Relaxed structures from a DFT study of these cases:
- a regular Si-Si bond with added 2 H near the interface of SiO2 on Si(001) (model 2)
- a regular Si-Si bond near the interface of SiO2 on Si(001) (model 2)

They can include metastable forms and reference structures, such as a clean host or a free molecule. Learned potentials proposed many of the starting structures, and made any amorphous part.

A periodic cell (H8O84Si167), relaxed in r2SCAN:
259
Lattice="12.1738 0 0 0 12.1738 0 0.0833 -0.0539 29.9199" pbc="T T T"
H 12.119 8.178 0.057
Si 9.065 6.949 0.2
Si 7.031 10.751 0.538
Si 4.108 5.242 0.662
O 7.846 7.932 0.653
Si 0.93 0.412 0.823
O 8.598 5.573 0.916
H 3.527 1.23 1.09
Si 10.061 3.009 1.091
O 3.847 6.791 1.054
Si 11.157 7.754 1.09
O 2.035 11.419 1.142
Si 4.912 1.76 1.208
Si 0.024 4.098 1.221
Si 10.904 11.646 1.258
Si 7.308 8.839 1.932
O 2.971 9.092 1.883
Si 6.138 0.051 2.209
Si 8.725 4.59 2.223
Si 1.125 2.333 2.304
Si 4.728 3.752 2.367
Si 3.527 7.642 2.411
Si 9.909 1.15 2.48
Si 12.043 6.066 2.464
Si 10.981 9.654 2.461
Si 2.501 10.558 2.452
Si 6.729 4.267 3.53
Si 5.576 7.993 3.5
Si 7.916 0.659 3.636
Si 9.019 9.184 3.617
Si 4.341 11.49 3.611
Si 2.95 2.998 3.681
Si 1.784 6.668 3.704
Si 10.259 5.454 3.817
Si 0.623 10.217 3.826
Si 11.633 1.808 3.876
Si 6.112 6.116 4.894
Si 3.662 1.154 4.977
Si 7.292 2.473 4.993
Si 9.62 7.343 5.041
Si 4.923 9.705 5.013
Si 8.474 10.988 5.015
Si 2.375 4.829 5.051
Si 0.031 12.1 5.127
Si 10.952 3.65 5.158
Si 1.204 8.421 5.164
Si 4.272 5.467 6.31
Si 1.875 0.553 6.417
Si 5.469 1.82 6.354
Si 9.094 3.026 6.429
Si 7.838 6.693 6.402
Si 11.482 7.877 6.429
Si 3.084 9.081 6.399
Si 6.688 10.35 6.404
Si 10.317 11.534 6.402
Si 0.599 4.259 6.486
Si 6.079 0.001 7.742
Si 4.854 3.646 7.724
Si 3.656 7.258 7.746
Si 9.724 1.185 7.767
Si 1.226 2.385 7.775
Si 8.479 4.864 7.768
Si 12.12 6.077 7.815
Si 7.255 8.516 7.766
Si 10.913 9.718 7.774
Si 2.457 10.904 7.767
Si 7.908 0.571 9.116
Si 11.566 1.768 9.134
Si 3.035 3.024 9.128
Si 6.663 4.236 9.126
Si 1.806 6.703 9.122
Si 5.44 7.902 9.132
Si 9.087 9.1 9.118
Si 0.592 10.32 9.109
Si 4.265 11.553 9.109
Si 10.3 5.446 9.157
Si 3.636 1.173 10.487
Si 7.274 2.381 10.467
Si 10.927 3.593 10.482
Si 2.4 4.865 10.468
Si 6.068 6.082 10.478
Si 9.705 7.301 10.49
Si 1.185 8.523 10.502
Si 4.835 9.742 10.485
Si 8.506 10.92 10.486
Si 12.171 12.111 10.52
Si 5.461 1.76 11.842
Si 9.098 2.955 11.828
Si 0.568 4.256 11.831
Si 4.235 5.47 11.816
Si 7.888 6.707 11.843
Si 6.664 10.351 11.826
Si 1.837 0.538 11.889
Si 11.516 7.917 11.866
Si 2.998 9.178 11.855
Si 10.34 11.461 11.876
Si 1.228 2.421 13.144
Si 4.864 3.615 13.138
Si 8.484 4.824 13.114
Si 3.614 7.328 13.126
Si 9.681 1.099 13.192
Si 12.066 6.076 13.194
Si 7.307 8.577 13.19
Si 6.018 12.109 13.253
Si 10.946 9.68 13.351
Si 2.403 10.91 13.377
Si 11.57 1.738 14.419
Si 1.766 6.736 14.43
Si 3.073 3.004 14.499
Si 6.685 4.224 14.484
Si 10.218 5.435 14.55
Si 5.453 7.942 14.457
Si 7.85 0.501 14.597
Si 9.067 9.14 14.697
Si 4.268 11.482 14.75
Si 0.568 10.304 14.817
Si 10.917 3.526 15.735
Si 2.513 4.945 15.684
Si 6.165 6.135 15.737
Si 7.38 2.436 15.835
Si 9.146 7.086 15.888
Si 12.143 0.127 16.02
Si 3.67 1.255 15.971
Si 1.311 8.373 16.073
Si 4.956 9.572 16.098
Si 8.497 10.978 16.153
O 7.628 6.609 16.386
Si 0.584 4.33 16.875
Si 4.159 6.018 17.039
H 9.875 7.288 17.142
Si 10.099 0.267 17.241
Si 5.572 1.976 17.2
Si 9.326 2.569 17.182
Si 3.365 8.295 17.308
Si 1.809 0.839 17.352
O 11.959 5.666 17.442
Si 6.802 9.951 17.552
Si 0.37 7.12 17.85
O 5.313 3.318 18.085
O 6.089 0.85 18.247
H 2.179 11.847 18.197
Si 1.471 2.929 18.495
O 9.125 3.326 18.648
Si 4.257 4.384 18.696
H 1.543 6.791 18.695
O 11.402 7.792 18.748
O 3.157 8.671 18.912
O 2.884 3.574 19.02
O 10.184 10.083 18.998
Si 6.05 11.606 19.01
Si 7.3 8.396 19.389
Si 10.572 11.614 19.362
O 6.308 7.09 19.482
O 8.867 7.926 19.562
Si 10.336 8.607 19.61
O 4.554 11.43 19.618
O 0.475 2.902 19.774
O 12.127 11.74 19.856
O 4.858 4.939 20.092
Si 8.918 3.157 20.249
O 7.086 11.646 20.259
O 7.95 1.9 20.53
Si 3.029 8.411 20.513
Si 5.404 6.359 20.636
H 6.967 9.195 20.589
O 9.672 12.082 20.632
O 2.374 0.065 20.826
O 1.506 8.045 20.943
Si 8.171 0.38 21.029
O 10.332 2.843 20.961
O 8.252 4.451 20.969
O 4.118 7.294 20.984
Si 3.716 11.332 20.992
O 11.022 8.766 21.063
Si 11.918 2.755 21.198
Si 0.798 12.134 21.194
O 3.356 9.79 21.275
O 0.212 1.334 21.809
O 11.81 6.44 21.783
Si 0.098 7.987 21.753
O 6.333 5.983 21.918
O 0.14 3.898 22.248
O 4.62 11.821 22.231
Si 7.353 4.77 22.293
O 0.69 10.992 22.305
H 8.005 0.251 22.479
O 6.584 3.408 22.742
Si 12.043 5.329 22.922
O 0.2 8.655 23.234
O 8.258 5.208 23.57
Si 0.086 10.238 23.584
O 1.179 5.794 23.722
Si 4.628 0.05 23.791
O 4.968 1.619 23.833
O 10.738 10.758 23.788
O 10.821 5.342 23.965
Si 6.146 2.666 24.116
O 3.169 11.924 24.422
Si 9.453 4.803 24.592
O 5.741 11.426 24.633
O 9.606 3.191 24.721
O 7.379 1.872 24.818
O 8.233 10.66 24.78
O 5.598 6.391 24.948
O 6.342 8.904 24.948
O 0.977 10.552 24.904
O 3.258 5.188 25.015
Si 9.757 11.11 25.026
O 5.566 3.788 25.111
O 9.707 0.553 25.228
Si 1.675 5.396 25.191
Si 8.881 1.934 25.433
Si 6.752 10.412 25.353
Si 4.767 5.12 25.505
Si 2.414 11.005 25.508
O 0.98 3.975 25.6
Si 6.062 7.626 25.878
O 3.325 9.722 25.886
O 9.223 5.469 26.055
O 1.315 6.612 26.205
O 10.337 10.19 26.221
O 2.923 2.473 26.569
O 7.399 7.254 26.706
O 0.465 1.554 26.816
Si 1.382 2.915 26.767
O 4.883 7.936 26.94
O 2.191 11.779 26.907
O 8.806 2.248 27.015
O 6.69 10.548 26.985
O 4.748 5.192 27.122
H 3.628 2.668 27.195
Si 8.296 6.032 27.259
Si 3.746 9.013 27.291
O 12.038 8.501 27.491
Si 1.115 7.432 27.591
Si 11.152 9.876 27.57
Si 0.923 0.238 27.68
O 7.321 4.825 27.755
O 2.445 8.303 27.933
O 12.038 11.205 27.857
O 5.441 2.934 28.075
O 1.126 3.702 28.14
Si 5.786 4.526 28.152
O 5.52 0.309 28.255
O 4.425 10.076 28.322
Si 5.844 10.882 28.357
O 9.287 0.154 28.484
Si 8.892 1.726 28.526
O 9.165 6.596 28.511
O 0.937 6.286 28.741
O 10.02 9.79 28.753
Si 5.876 1.689 29.033
O 1.273 0.759 29.177
O 7.47 1.837 29.283
Si 1.316 4.788 29.299
O 9.895 2.644 29.399
O 5.503 5.131 29.616
Si 9.399 11.095 29.574
O 2.891 4.705 29.737

A periodic cell (H8O84Si167), relaxed in r2SCAN:
259
Lattice="12.1738 0 0 0 12.1738 0 0.0833 -0.0539 29.9199" pbc="T T T"
H 12.118 8.175 0.057
Si 9.067 6.949 0.212
Si 7.027 10.747 0.536
Si 4.106 5.243 0.668
O 7.848 7.933 0.663
Si 0.936 0.405 0.81
O 8.599 5.574 0.927
H 3.528 1.231 1.105
Si 10.06 3.006 1.088
O 3.85 6.792 1.058
Si 11.161 7.753 1.095
O 2.042 11.417 1.142
Si 4.913 1.759 1.215
Si 0.023 4.096 1.22
Si 10.908 11.642 1.253
Si 7.31 8.842 1.938
O 2.977 9.094 1.887
Si 6.142 0.051 2.211
Si 8.729 4.587 2.23
Si 1.131 2.33 2.295
Si 4.733 3.754 2.372
Si 3.532 7.644 2.416
Si 9.916 1.147 2.478
Si 12.049 6.064 2.466
Si 10.988 9.655 2.464
Si 2.507 10.56 2.456
Si 6.734 4.271 3.536
Si 5.58 7.997 3.505
Si 7.923 0.661 3.634
Si 9.025 9.189 3.619
Si 4.347 11.494 3.615
Si 2.952 3 3.681
Si 1.788 6.67 3.707
Si 10.265 5.454 3.821
Si 0.629 10.22 3.829
Si 11.642 1.808 3.872
Si 6.122 6.125 4.898
Si 3.67 1.159 4.979
Si 7.301 2.476 4.993
Si 9.628 7.348 5.042
Si 4.929 9.71 5.016
Si 8.482 10.994 5.016
Si 2.382 4.831 5.054
Si 0.04 12.103 5.13
Si 10.963 3.649 5.156
Si 1.21 8.425 5.168
Si 4.281 5.478 6.309
Si 1.885 0.558 6.42
Si 5.479 1.827 6.354
Si 9.105 3.03 6.429
Si 7.849 6.704 6.407
Si 11.487 7.885 6.432
Si 3.09 9.088 6.401
Si 6.696 10.357 6.403
Si 10.324 11.541 6.404
Si 0.605 4.263 6.488
Si 6.09 0.007 7.741
Si 4.869 3.659 7.719
Si 3.666 7.269 7.748
Si 9.732 1.191 7.772
Si 1.234 2.39 7.777
Si 8.494 4.871 7.765
Si 12.127 6.086 7.816
Si 7.272 8.532 7.772
Si 10.918 9.728 7.779
Si 2.468 10.91 7.773
Si 7.916 0.572 9.12
Si 11.573 1.775 9.14
Si 3.048 3.042 9.116
Si 6.682 4.243 9.122
Si 1.813 6.717 9.12
Si 5.455 7.915 9.13
Si 9.098 9.12 9.137
Si 0.596 10.336 9.109
Si 4.281 11.561 9.111
Si 10.309 5.461 9.161
Si 3.651 1.195 10.471
Si 7.282 2.382 10.463
Si 10.936 3.607 10.481
Si 2.409 4.878 10.461
Si 6.094 6.095 10.468
Si 9.714 7.314 10.5
Si 1.19 8.542 10.498
Si 4.866 9.755 10.492
Si 8.526 10.941 10.517
Si 12.177 12.121 10.532
Si 5.469 1.761 11.838
Si 9.106 2.954 11.819
Si 0.575 4.281 11.828
Si 4.259 5.477 11.789
Si 3.009 9.208 11.832
Si 1.851 0.582 11.869
Si 7.899 6.716 11.857
Si 11.525 7.942 11.872
Si 6.693 10.35 11.861
Si 10.359 11.486 11.924
Si 1.23 2.451 13.145
Si 4.862 3.619 13.12
Si 8.466 4.804 13.099
Si 3.635 7.344 13.071
Si 9.714 1.148 13.235
Si 12.058 6.095 13.192
Si 7.342 8.574 13.241
Si 2.439 10.969 13.334
Si 6.038 12.123 13.267
Si 10.957 9.685 13.389
Si 1.8 6.761 14.376
Si 5.437 7.956 14.443
Si 11.594 1.835 14.484
Si 3.072 3.031 14.488
Si 6.672 4.206 14.473
Si 10.185 5.434 14.524
Si 7.872 0.519 14.609
Si 9.106 9.108 14.792
Si 0.628 10.387 14.766
Si 4.28 11.501 14.759
Si 2.51 4.974 15.667
Si 6.101 6.117 15.692
Si 10.959 3.645 15.829
Si 7.389 2.444 15.856
H 11.082 7.413 15.864
Si 1.523 8.504 15.95
Si 12.165 0.174 16.034
Si 3.672 1.289 15.962
Si 9.106 6.992 15.962
Si 4.991 9.585 16.113
Si 8.524 11.001 16.171
O 7.533 6.607 16.355
Si 0.623 4.535 16.977
Si 4.149 6.002 17.029
Si 11.991 7.476 17.058
Si 5.566 1.983 17.207
Si 9.341 2.614 17.2
Si 10.119 0.293 17.262
H 9.655 6.848 17.319
Si 3.424 8.275 17.312
Si 1.805 0.943 17.352
O 0.131 5.985 17.632
Si 6.836 9.97 17.557
O 5.31 3.322 18.097
O 6.021 0.84 18.26
O 11.323 8.316 18.253
H 2.169 11.995 18.253
Si 1.466 3.03 18.526
O 9.121 3.371 18.664
Si 4.276 4.401 18.716
O 3.101 8.563 18.904
Si 6.045 11.599 19.027
O 2.894 3.619 19.076
O 9.861 10.201 19.242
Si 7.365 8.381 19.347
O 8.918 7.832 19.404
Si 10.304 8.674 19.44
Si 10.485 11.683 19.427
O 6.335 7.113 19.491
O 4.552 11.345 19.623
O 0.471 2.938 19.802
O 12.063 11.686 19.859
O 4.909 4.957 20.095
Si 8.906 3.214 20.265
O 7.078 11.705 20.277
O 7.882 1.997 20.536
Si 3.017 8.339 20.509
Si 5.448 6.375 20.649
H 7.153 9.192 20.568
O 9.659 0.118 20.684
O 2.344 0.033 20.789
O 11.123 8.604 20.814
O 1.536 7.843 20.925
O 10.319 2.889 20.975
O 8.267 4.513 20.996
O 4.167 7.306 21.004
Si 3.672 11.28 20.974
Si 8.12 0.484 21.052
Si 11.902 2.746 21.216
O 3.25 9.75 21.246
Si 0.768 12.102 21.169
Si 0.097 7.865 21.667
O 0.18 1.302 21.776
O 11.761 6.34 21.779
O 6.352 6.01 21.948
O 4.573 11.755 22.219
O 0.142 3.828 22.324
Si 7.364 4.794 22.326
O 0.675 10.968 22.288
H 7.932 0.352 22.498
O 6.594 3.426 22.76
Si 12.034 5.277 22.953
O 0.131 8.607 23.117
Si 0.066 10.175 23.537
O 8.264 5.219 23.608
O 1.175 5.785 23.722
Si 4.609 0.018 23.77
O 4.976 1.584 23.777
O 10.727 10.712 23.776
O 10.832 5.314 24.015
Si 6.134 2.645 24.106
O 3.15 11.904 24.412
Si 9.454 4.784 24.624
O 5.723 11.396 24.614
O 9.587 3.168 24.724
O 7.361 1.849 24.82
O 8.22 10.64 24.762
O 6.337 8.879 24.949
O 0.983 10.445 24.852
O 3.255 5.197 25.019
O 5.617 6.355 24.956
Si 9.745 11.082 25.011
O 5.523 3.744 25.111
O 9.695 0.527 25.211
Si 1.672 5.394 25.193
Si 6.74 10.393 25.341
Si 8.867 1.906 25.43
Si 4.763 5.096 25.508
Si 2.395 10.957 25.476
O 0.988 3.97 25.607
Si 6.065 7.601 25.881
O 3.333 9.697 25.871
O 9.231 5.441 26.09
O 1.302 6.612 26.201
O 10.319 10.169 26.214
O 2.919 2.442 26.579
O 7.403 7.239 26.713
O 0.458 1.548 26.813
Si 1.383 2.904 26.771
O 4.881 7.911 26.938
O 2.144 11.734 26.868
O 8.795 2.221 27.012
O 6.683 10.543 26.973
O 4.743 5.171 27.125
H 3.633 2.664 27.187
Si 8.295 6.018 27.278
Si 3.747 8.997 27.281
O 12.031 8.497 27.493
Si 1.107 7.428 27.589
Si 11.134 9.866 27.566
Si 0.907 0.221 27.664
O 7.317 4.813 27.769
O 2.441 8.297 27.926
O 12.005 11.205 27.85
O 5.435 2.924 28.082
O 1.132 3.691 28.145
Si 5.781 4.514 28.16
O 5.512 0.299 28.257
O 4.424 10.062 28.31
Si 5.841 10.872 28.349
O 9.284 0.144 28.489
Si 8.886 1.715 28.528
O 9.163 6.592 28.525
O 0.933 6.28 28.736
O 10.006 9.778 28.753
Si 5.87 1.677 29.038
O 1.283 0.732 29.159
O 7.465 1.824 29.286
Si 1.314 4.784 29.299
O 9.887 2.64 29.396
O 5.498 5.128 29.62
Si 9.394 11.085 29.577
O 2.888 4.707 29.744

A periodic cell (H8O84Si167), relaxed in r2SCAN:
259
Lattice="12.1738 0 0 0 12.1738 0 0.0833 -0.0539 29.9199" pbc="T T T"
H 12.11 8.169 0.066
Si 9.057 6.94 0.209
Si 7.023 10.741 0.546
Si 4.098 5.23 0.669
O 7.838 7.923 0.662
Si 0.922 0.402 0.832
O 8.59 5.564 0.925
H 3.52 1.219 1.096
Si 10.054 2.999 1.101
O 3.832 6.778 1.061
Si 11.149 7.745 1.099
Si 4.904 1.749 1.217
Si 0.017 4.088 1.231
O 2.027 11.409 1.15
Si 10.896 11.636 1.267
Si 7.3 8.829 1.941
O 2.962 9.082 1.891
Si 6.13 0.04 2.218
Si 8.716 4.58 2.231
Si 1.117 2.323 2.313
Si 4.72 3.742 2.375
Si 3.517 7.631 2.418
Si 9.9 1.14 2.489
Si 12.035 6.056 2.474
Si 10.973 9.644 2.471
Si 2.493 10.547 2.461
Si 6.721 4.256 3.538
Si 5.567 7.982 3.508
Si 7.908 0.648 3.645
Si 9.011 9.174 3.626
Si 4.333 11.479 3.62
Si 2.942 2.988 3.69
Si 1.775 6.658 3.713
Si 10.25 5.444 3.826
Si 0.615 10.207 3.835
Si 11.625 1.798 3.885
Si 6.104 6.106 4.902
Si 3.655 1.143 4.985
Si 7.283 2.462 5.001
Si 9.612 7.333 5.05
Si 4.915 9.694 5.021
Si 8.466 10.978 5.024
Si 2.367 4.818 5.06
Si 0.023 12.089 5.136
Si 10.944 3.639 5.167
Si 1.196 8.411 5.174
Si 4.264 5.457 6.319
Si 1.867 0.543 6.426
Si 5.461 1.81 6.363
Si 9.086 3.015 6.438
Si 7.829 6.682 6.41
Si 11.474 7.867 6.438
Si 3.076 9.07 6.407
Si 6.679 10.339 6.412
Si 10.309 11.523 6.411
Si 0.59 4.248 6.495
Si 4.846 3.635 7.732
Si 6.071 -0.01 7.75
Si 9.716 1.175 7.776
Si 1.218 2.375 7.784
Si 8.471 4.853 7.776
Si 12.111 6.067 7.824
Si 3.648 7.248 7.754
Si 7.247 8.506 7.774
Si 10.905 9.707 7.783
Si 2.449 10.893 7.776
Si 7.9 0.561 9.124
Si 11.558 1.757 9.143
Si 3.027 3.013 9.136
Si 6.655 4.226 9.134
Si 1.798 6.692 9.13
Si 5.432 7.891 9.14
Si 9.079 9.089 9.127
Si 0.584 10.309 9.118
Si 4.257 11.543 9.118
Si 10.293 5.436 9.166
Si 3.629 1.162 10.496
Si 7.267 2.37 10.476
Si 10.919 3.583 10.491
Si 2.392 4.854 10.477
Si 6.06 6.072 10.487
Si 9.697 7.29 10.498
Si 1.177 8.512 10.511
Si 4.827 9.732 10.493
Si 8.498 10.909 10.495
Si 12.164 12.101 10.529
Si 9.09 2.945 11.837
Si 0.561 4.246 11.84
Si 4.227 5.459 11.825
Si 6.657 10.341 11.835
Si 1.829 0.527 11.898
Si 5.453 1.749 11.851
Si 7.88 6.697 11.852
Si 11.508 7.907 11.875
Si 2.99 9.168 11.864
Si 10.332 11.451 11.885
Si 4.856 3.604 13.147
Si 8.476 4.814 13.123
Si 3.606 7.318 13.135
Si 9.673 1.088 13.201
Si 1.221 2.411 13.153
Si 12.059 6.066 13.203
Si 7.299 8.566 13.199
Si 6.01 12.099 13.261
Si 10.938 9.669 13.359
Si 2.395 10.9 13.386
Si 11.562 1.728 14.427
Si 1.758 6.726 14.438
Si 3.065 2.994 14.509
Si 6.678 4.214 14.493
Si 5.445 7.932 14.466
Si 7.842 0.491 14.606
Si 10.211 5.425 14.558
Si 9.06 9.13 14.705
Si 0.561 10.294 14.826
Si 4.261 11.471 14.758
Si 10.91 3.516 15.743
Si 2.506 4.936 15.692
Si 6.158 6.125 15.746
Si 7.372 2.426 15.844
Si 9.139 7.077 15.897
Si 12.136 0.117 16.028
Si 3.663 1.245 15.98
Si 1.303 8.362 16.083
Si 4.949 9.561 16.107
Si 8.489 10.968 16.162
O 7.621 6.6 16.394
Si 0.576 4.32 16.883
Si 4.152 6.008 17.048
Si 10.092 0.257 17.249
Si 5.564 1.965 17.209
Si 9.319 2.559 17.19
H 9.868 7.28 17.151
Si 3.358 8.284 17.317
Si 1.802 0.829 17.361
O 11.951 5.655 17.45
Si 6.795 9.94 17.561
Si 0.362 7.108 17.86
O 5.304 3.306 18.096
H 2.172 11.838 18.207
O 6.083 0.839 18.255
Si 1.463 2.918 18.503
O 9.119 3.315 18.657
Si 4.249 4.374 18.705
H 1.536 6.778 18.704
O 11.395 7.779 18.76
O 3.149 8.661 18.921
O 2.875 3.566 19.029
O 10.182 10.072 19.003
Si 6.043 11.595 19.019
Si 7.292 8.386 19.399
Si 10.567 11.604 19.37
O 6.301 7.079 19.491
O 8.86 7.919 19.572
Si 10.33 8.598 19.619
O 4.546 11.421 19.626
O 0.465 2.89 19.781
O 12.121 11.733 19.864
O 4.849 4.93 20.101
Si 8.911 3.147 20.258
O 7.079 11.635 20.268
O 7.944 1.889 20.538
Si 3.022 8.401 20.522
Si 5.397 6.349 20.645
H 6.958 9.184 20.6
O 9.666 12.069 20.64
O 2.367 0.056 20.835
Si 8.164 0.368 21.038
O 10.324 2.834 20.971
O 8.244 4.44 20.977
O 4.112 7.285 20.993
O 1.499 8.034 20.953
Si 3.709 11.323 21.001
O 11.015 8.758 21.072
Si 11.911 2.746 21.206
Si 0.791 12.126 21.203
O 3.348 9.78 21.283
O 0.206 1.326 21.819
O 11.8 6.433 21.794
Si 0.091 7.979 21.763
O 6.325 5.972 21.927
O 4.612 11.811 22.24
O 0.136 3.892 22.252
Si 7.345 4.759 22.302
O 0.682 10.983 22.314
H 7.999 0.24 22.487
O 6.577 3.396 22.75
Si 12.036 5.32 22.931
O 0.193 8.647 23.243
O 8.25 5.197 23.578
Si 0.078 10.23 23.593
O 1.171 5.785 23.732
Si 4.62 0.041 23.8
O 4.959 1.61 23.843
O 10.73 10.75 23.797
O 10.814 5.329 23.973
Si 6.138 2.656 24.125
O 3.161 11.915 24.43
Si 9.446 4.792 24.601
O 5.732 11.416 24.643
O 9.597 3.18 24.731
O 7.371 1.86 24.827
O 8.225 10.652 24.789
O 0.968 10.544 24.913
O 3.251 5.177 25.023
O 5.59 6.382 24.956
O 6.334 8.895 24.957
Si 9.749 11.1 25.036
O 5.56 3.78 25.12
O 9.699 0.543 25.24
Si 1.668 5.384 25.2
Si 8.873 1.923 25.444
Si 6.744 10.403 25.362
Si 4.76 5.11 25.514
Si 2.406 10.996 25.517
O 0.974 3.963 25.607
Si 6.055 7.617 25.886
O 3.317 9.712 25.895
O 9.216 5.46 26.064
O 1.307 6.599 26.216
O 10.33 10.179 26.23
O 2.914 2.466 26.589
O 7.391 7.244 26.714
O 0.457 1.543 26.824
Si 1.372 2.906 26.778
O 4.876 7.927 26.949
O 2.184 11.77 26.917
O 8.796 2.238 27.025
O 6.682 10.538 26.994
O 4.741 5.183 27.131
H 3.619 2.664 27.216
Si 8.289 6.022 27.268
Si 3.738 9.004 27.299
O 12.031 8.49 27.5
Si 1.107 7.421 27.601
Si 11.144 9.866 27.578
Si 0.915 0.228 27.689
O 7.314 4.816 27.765
O 2.438 8.293 27.942
O 12.031 11.195 27.866
O 5.434 2.926 28.085
O 1.105 3.695 28.148
Si 5.779 4.518 28.161
O 5.513 0.3 28.264
O 4.417 10.067 28.33
Si 5.836 10.872 28.366
O 9.278 0.144 28.493
Si 8.884 1.716 28.536
O 9.158 6.587 28.52
O 0.931 6.278 28.753
O 10.012 9.78 28.762
Si 5.869 1.68 29.043
O 1.265 0.75 29.186
O 7.463 1.827 29.294
Si 1.306 4.778 29.308
O 9.888 2.633 29.408
O 5.494 5.123 29.625
Si 9.391 11.085 29.583
O 2.884 4.689 29.741
